Relaxed structures: P63/mmc AgAlO2(10-10) on R-3m CuFeO2(01-12)

1 cell of AgAlO2(10-10) on 1 of CuFeO2(01-12), with [1-210] along [2-1-10]; the film is strained by +4.6% and −1.8% in the plane and −0.7% along its normal. The learned potential PET-MAD placed the film on the substrate, for up to three pairs of terminations. DFT then relaxed up to 6 Å on each side of the interface, with the rest of the substrate held and the rest of the film rigid, and the same atoms of each slab alone.

The interface (16 Ag, 16 Al, 18 Cu, 18 Fe and 68 O atoms), relaxed in r2SCAN+rVV10:
136
Lattice="3.0016 0 0 0 11.9999 0 0 0 56" pbc="T T F"
O 1.499 4.728 7.442
O 1.498 10.728 7.441
Cu 1.502 2.951 8.003
Fe 3 5.736 8.01
Cu 1.501 8.951 8.003
Fe 3 11.736 8.011
O 1.503 1.114 8.373
O 1.502 7.114 8.372
O 0 5.502 9.921
O 0 11.503 9.921
Fe 1.5 0.735 10.345
Fe 1.5 6.735 10.344
Cu 0.003 3.718 10.414
Cu 0.003 9.719 10.414
O 0.001 1.932 10.879
O 0.001 7.932 10.879
O 1.501 0.239 12.269
O 1.501 6.239 12.269
Fe 0 1.495 12.795
Cu 1.501 4.495 12.795
Fe 0 7.495 12.795
Cu 1.501 10.495 12.795
O 1.501 2.751 13.322
O 1.501 8.751 13.322
O 0 0.99 14.758
O 0 6.99 14.758
Fe 1.501 2.246 15.284
Cu 0 5.246 15.284
Fe 1.501 8.246 15.284
Cu 0 11.246 15.284
O 0 3.502 15.81
O 0 9.502 15.81
O 1.501 1.741 17.247
O 1.501 7.741 17.247
Fe 0 2.997 17.773
Cu 1.501 5.997 17.773
Fe 0 8.997 17.773
Cu 1.501 11.996 17.773
O 1.501 4.252 18.299
O 1.501 10.252 18.299
O 0 2.492 19.735
O 0 8.492 19.735
Cu 0 0.748 20.261
Fe 1.501 3.748 20.261
Cu 0 6.747 20.261
Fe 1.501 9.747 20.261
O 0 5.003 20.788
O 0 11.003 20.788
O 1.501 3.243 22.224
O 1.501 9.243 22.224
Cu 1.501 1.498 22.75
Fe 0 4.498 22.75
Cu 1.501 7.498 22.75
Fe 0 10.498 22.75
O 1.501 11.74 23.247
O 1.501 5.763 23.257
O 0 4.012 24.701
O 0 9.959 24.699
Cu 0 2.209 25.077
Fe 1.501 5.312 25.202
Cu 0 8.242 25.202
Fe 1.501 11.18 25.244
O 0 0.427 25.568
O 0 6.553 25.789
O 1.501 4.874 27.125
Cu 1.501 3.08 27.195
O 1.501 10.709 27.358
Fe 0 0.149 27.598
O 1.501 1.367 27.612
Fe 0 6.069 27.76
Cu 1.501 8.95 28.003
O 1.501 7.156 28.632
Ag 0 2.851 29.413
O 0 5.07 29.523
O 0.001 0.51 29.593
Al 1.501 5.979 30.296
Al 1.501 11.933 30.523
Ag 0.001 8.915 31.037
O 0 6.881 31.146
O 0.001 10.943 31.317
Ag 1.501 2.968 31.917
O 1.501 5.032 31.969
O 1.502 0.887 32.06
Al 0 5.956 32.799
Al 0.001 11.931 32.91
O 1.501 6.879 33.632
Ag 1.502 8.948 33.608
O 1.502 11.03 33.696
Ag 0.001 2.978 34.436
O 0.001 0.905 34.486
O 0 5.042 34.463
Al 1.501 5.972 35.302
Al 1.502 11.972 35.3
O 0.002 6.899 36.128
Ag 0.001 8.972 36.132
O 0 11.047 36.127
O 1.502 0.897 36.942
Ag 1.502 2.972 36.936
O 1.501 5.046 36.944
Al 0 5.972 37.77
Al 0.001 11.972 37.768
O 1.502 6.899 38.596
Ag 1.502 8.972 38.6
O 1.501 11.047 38.595
O 0.001 0.897 39.41
Ag 0.001 2.972 39.404
O 0 5.046 39.412
Al 1.501 5.972 40.238
Al 1.502 11.972 40.236
O 0.002 6.899 41.064
Ag 0.001 8.972 41.068
O 0 11.047 41.063
O 1.502 0.897 41.878
Ag 1.502 2.972 41.872
O 1.501 5.046 41.88
Al 0 5.972 42.706
Al 0.001 11.972 42.704
O 1.502 6.889 43.524
Ag 1.503 8.972 43.545
O 1.501 11.054 43.523
O 0.001 0.91 44.345
O 0 5.032 44.346
Ag 0.002 2.972 44.363
Al 1.5 5.946 45.167
Al 1.501 11.997 45.166
O 0 6.904 45.928
O 0.001 11.038 45.928
Ag 0.002 8.971 46.021
O 1.501 0.884 46.875
Ag 1.503 2.971 46.865
O 1.5 5.057 46.876
Al 2.999 6.185 47.61
Al 3.001 11.754 47.61
O 1.499 6.877 48.437
O 1.499 11.062 48.437
Ag 1.502 8.969 48.611

The strained slab of P63/mmc AgAlO2(10-10) alone (16 Ag, 16 Al and 32 O atoms), relaxed in r2SCAN+rVV10:
64
Lattice="3.0016 0 0 0 11.9999 0 0 0 33.6" pbc="T T F"
Ag 0.001 2.992 7.207
O 0 0.899 7.367
O 0 5.085 7.369
Al 1.501 0.207 8.197
Al 1.501 5.777 8.198
O 0 6.912 8.925
Ag 0.001 8.992 8.935
O 0.001 11.073 8.924
Ag 1.501 2.993 9.782
O 1.501 0.928 9.866
O 1.501 5.058 9.868
Al 0 6.021 10.638
Al 0 11.965 10.636
Ag 1.502 8.993 11.443
O 1.501 11.054 11.449
O 1.501 6.933 11.45
O 0.001 0.912 12.272
Ag 0.001 2.994 12.258
O 0 5.077 12.274
Al 1.501 5.995 13.099
Al 1.501 11.994 13.097
O 0.001 6.921 13.925
Ag 0.001 8.995 13.929
O 0 11.069 13.924
O 1.502 0.92 14.738
Ag 1.502 2.994 14.733
O 1.501 5.069 14.741
Al 0 5.995 15.567
Al 0.001 11.994 15.565
O 1.502 6.921 16.393
Ag 1.502 8.995 16.397
O 1.501 11.069 16.392
O 0.001 0.92 17.206
Ag 0.001 2.994 17.201
O 0 5.069 17.209
Al 1.501 5.995 18.035
Al 1.501 11.994 18.033
O 0.001 6.921 18.861
Ag 0.001 8.995 18.865
O 0 11.069 18.86
O 1.502 0.92 19.674
Ag 1.502 2.994 19.669
O 1.501 5.069 19.677
Al 0 5.995 20.503
Al 0.001 11.994 20.501
O 1.502 6.911 21.321
Ag 1.503 8.994 21.342
O 1.501 11.077 21.32
O 0.001 0.932 22.142
O 0 5.054 22.143
Ag 0.002 2.994 22.16
Al 1.5 0.019 22.962
Al 1.5 5.968 22.964
O 0 6.926 23.725
O 0 11.06 23.725
Ag 0.002 8.993 23.818
O 1.5 0.906 24.672
Ag 1.503 2.994 24.662
O 1.5 5.079 24.673
Al 2.999 6.207 25.407
Al 3 11.777 25.407
O 1.499 6.899 26.234
O 1.499 11.084 26.234
Ag 1.502 8.991 26.408
